Relaxed structures: Pm-3m Sr3SnO(100) on Fm-3m HfN(100)

2 cells of Sr3SnO(100) on 5 of HfN(100), with [01-1] along [01-3]; the film is strained by −1.6% and −1.6% in the plane and +1.2% along its normal. The learned potential PET-MAD placed the film on the substrate, for up to three pairs of terminations. DFT then relaxed up to 6 Å on each side of the interface, with the rest of the substrate held and the rest of the film rigid, and the same atoms of each slab alone.

The interface (30 Hf, 30 N, 6 O, 6 Sn and 18 Sr atoms), relaxed in r2SCAN+rVV10:
90
Lattice="3.192 6.3839 0 -6.3839 3.192 0 0 0 40.96" pbc="T T F"
N -6.377 3.192 6.811
N -3.185 3.192 6.811
N 0.007 3.192 6.811
N -3.185 6.384 6.811
N 0.007 6.384 6.811
Hf -1.591 1.596 7.012
Hf -4.783 4.788 7.012
Hf -1.591 4.788 7.012
Hf 1.601 4.788 7.012
Hf -1.591 7.98 7.012
N -1.592 1.595 9.15
N -4.784 4.787 9.15
N -1.592 4.787 9.15
N 1.6 4.787 9.15
N -1.592 7.979 9.15
Hf -6.382 3.191 9.171
Hf -3.19 3.191 9.171
Hf 0.002 3.191 9.171
Hf -3.19 6.383 9.171
Hf 0.002 6.383 9.171
N 0 0 11.423
Hf -1.596 1.596 11.423
N -3.192 3.192 11.423
N 0 3.192 11.423
Hf -4.788 4.788 11.423
Hf -1.596 4.788 11.423
Hf 1.596 4.788 11.423
N -3.192 6.384 11.423
N 0 6.384 11.423
Hf -1.596 7.98 11.423
N -4.786 4.795 13.63
N -1.603 4.791 13.633
N 1.602 4.786 13.629
N -1.599 7.973 13.631
Hf 0.007 0.019 13.72
N -1.597 1.596 13.655
Hf -3.199 3.173 13.719
Hf -0.02 3.199 13.72
Hf -3.193 6.384 13.681
Hf 0.017 6.377 13.72
Hf -4.825 4.775 15.9
Hf -1.588 4.752 15.903
Hf 1.579 4.824 15.897
N -3.194 6.385 15.926
Hf -1.561 7.992 15.901
Hf -1.598 1.598 15.972
N -3.191 3.203 16.033
N 0.008 3.189 16.031
N -0.014 6.388 16.033
N 3.186 6.373 16.031
Hf -3.201 6.385 17.979
N -4.791 4.843 18.115
N -1.657 4.793 18.127
N 1.648 4.789 18.107
N -1.603 7.922 18.119
N -1.595 1.597 18.34
Hf -6.339 3.172 18.26
Hf -3.239 3.211 18.282
Hf 0.019 3.24 18.271
Hf -0.019 6.34 18.27
Sr -1.55 1.583 21.108
Sn -4.716 3.178 21.187
Sn 0.079 4.759 21.185
Sr -3.083 6.347 21.236
O -1.526 1.571 23.715
Sr 0.807 2.539 23.711
Sr -2.49 3.9 23.736
Sr 2.636 5.626 23.71
O -3.115 6.359 23.719
Sr -0.659 6.989 23.735
Sr -1.523 1.57 26.307
Sn -4.715 3.166 26.307
Sn 0.073 4.762 26.307
Sr -3.119 6.358 26.307
O -1.523 1.57 28.904
Sr 0.871 2.368 28.904
Sr -2.321 3.964 28.904
Sr 2.467 5.56 28.904
O -3.119 6.358 28.904
Sr -0.725 7.156 28.904
Sr -1.522 1.566 31.509
Sr -3.118 6.354 31.509
Sn -4.713 3.163 31.597
Sn 0.075 4.759 31.597
O -1.524 1.561 33.959
O -3.12 6.349 33.959
Sr 0.867 2.362 34.137
Sr -2.328 3.959 34.144
Sr 2.46 5.555 34.144
Sr -0.729 7.15 34.137

The strained slab of Pm-3m Sr3SnO(100) alone (6 O, 6 Sn and 18 Sr atoms), relaxed in r2SCAN+rVV10:
30
Lattice="3.192 6.3839 0 -6.3839 3.192 0 0 0 26.88" pbc="T T F"
Sr -1.538 1.575 6.801
Sr -3.134 6.36 6.788
Sn -4.731 3.165 7.175
Sn 0.057 4.761 7.176
O -1.536 1.57 9.624
Sr 0.86 2.367 9.618
Sr -2.335 3.966 9.619
Sr 2.449 5.562 9.619
O -3.134 6.357 9.633
Sr -0.745 7.162 9.618
Sr -1.534 1.573 12.255
Sn -4.726 3.168 12.255
Sn 0.062 4.764 12.255
Sr -3.13 6.361 12.255
O -1.534 1.573 14.853
Sr 0.86 2.37 14.853
Sr -2.332 3.966 14.853
Sr 2.456 5.562 14.853
O -3.13 6.361 14.853
Sr -0.736 7.159 14.853
Sr -1.534 1.569 17.457
Sn -4.724 3.166 17.545
Sn 0.064 4.762 17.545
Sr -3.13 6.357 17.457
O -1.536 1.563 19.907
O -3.132 6.351 19.907
Sr 0.856 2.364 20.085
Sr -2.34 3.961 20.092
Sr 2.448 5.557 20.092
Sr -0.74 7.152 20.085

The interface (30 Hf, 30 N, 6 O, 6 Sn and 18 Sr atoms), relaxed in r2SCAN+rVV10:
90
Lattice="3.192 6.3839 0 -6.3839 3.192 0 0 0 40.96" pbc="T T F"
N -6.377 3.192 6.617
N -3.185 3.192 6.617
N 0.007 3.192 6.617
N -3.185 6.384 6.617
N 0.007 6.384 6.617
Hf -1.591 1.596 6.818
Hf -4.783 4.788 6.818
Hf -1.591 4.788 6.818
Hf 1.601 4.788 6.818
Hf -1.591 7.98 6.818
N -1.592 1.595 8.956
Hf -6.382 3.191 8.978
Hf -3.19 3.191 8.978
Hf 0.002 3.191 8.978
N -4.784 4.787 8.956
N -1.592 4.787 8.956
N 1.6 4.787 8.956
Hf -3.19 6.383 8.978
Hf 0.002 6.383 8.978
N -1.592 7.979 8.956
N 0 0 11.229
Hf -1.596 1.596 11.229
N -3.192 3.192 11.229
N 0 3.192 11.229
Hf -4.788 4.788 11.229
Hf -1.596 4.788 11.229
Hf 1.596 4.788 11.229
N -3.192 6.384 11.229
N 0 6.384 11.229
Hf -1.596 7.98 11.229
N -1.596 4.788 13.437
Hf -0.001 0.001 13.497
N -1.6 1.587 13.453
Hf -3.197 3.193 13.522
Hf -0.001 3.188 13.523
N -4.798 4.792 13.453
N 1.605 4.785 13.453
Hf -3.192 6.389 13.522
Hf 0.004 6.384 13.522
N -1.593 7.99 13.453
Hf -1.563 1.594 15.74
Hf -4.794 4.756 15.739
Hf -1.597 4.79 15.713
Hf 1.599 4.824 15.739
Hf -1.631 7.987 15.739
N -0.001 0.002 15.802
N -3.188 3.181 15.797
N 0.012 3.199 15.797
N -3.206 6.381 15.796
N -0.006 6.399 15.796
Hf -3.185 3.161 17.939
Hf 0.032 3.204 17.938
Hf -3.227 6.378 17.937
Hf -0.012 6.42 17.936
N -1.543 1.611 18.012
N -4.778 4.736 18.012
N -1.598 4.791 18.022
N 1.582 4.846 18.011
N -1.654 7.971 18.012
Hf -0.003 0.004 18.363
O -0.006 0.005 20.387
Sr -1.324 2.311 20.992
Sr -4.09 4.519 20.99
Sr 0.885 5.075 20.993
Sr -1.88 7.286 20.99
O -1.603 4.799 21.34
Sr -1.605 4.801 23.726
Sr -0.008 0.012 23.772
Sn -3.2 1.609 23.761
Sn 1.586 3.202 23.761
O -0.009 0.012 26.327
Sr -0.807 2.406 26.327
Sr -3.999 4.002 26.327
O -1.605 4.8 26.327
Sr 0.789 5.598 26.327
Sr -2.403 7.194 26.327
Sr -0.009 0.012 28.925
Sn -3.201 1.608 28.925
Sn 1.587 3.204 28.925
Sr -1.605 4.8 28.925
O -0.014 0.009 31.57
Sr -0.813 2.406 31.568
Sr -4.003 4.004 31.568
O -1.61 4.797 31.57
Sr 0.785 5.6 31.568
Sr -2.409 7.194 31.568
Sn -3.206 1.605 34.011
Sn 1.582 3.201 34.011
Sr -0.014 0.012 34.385
Sr -1.61 4.8 34.385

The strained slab of Pm-3m Sr3SnO(100) alone (6 O, 6 Sn and 18 Sr atoms), relaxed in r2SCAN+rVV10:
30
Lattice="3.192 6.3839 0 -6.3839 3.192 0 0 0 26.88" pbc="T T F"
Sr -0.817 2.421 6.814
Sr -4.008 4.016 6.821
Sr 0.78 5.612 6.821
Sr -2.413 7.209 6.814
O -0.017 0.025 6.987
O -1.613 4.813 6.987
Sr -0.016 0.027 9.434
Sn -3.209 1.623 9.36
Sn 1.579 3.219 9.36
Sr -1.612 4.815 9.434
O -0.016 0.028 12.032
Sr -0.814 2.422 12.032
Sr -4.006 4.018 12.032
O -1.612 4.816 12.032
Sr 0.782 5.614 12.032
Sr -2.41 7.21 12.032
Sr -0.016 0.028 14.629
Sn -3.208 1.624 14.629
Sn 1.58 3.22 14.629
Sr -1.612 4.816 14.629
O -0.021 0.025 17.274
Sr -0.821 2.422 17.273
Sr -4.011 4.02 17.272
O -1.617 4.813 17.274
Sr 0.777 5.616 17.272
Sr -2.417 7.21 17.273
Sn -3.213 1.621 19.716
Sn 1.574 3.217 19.716
Sr -0.021 0.028 20.09
Sr -1.617 4.816 20.09
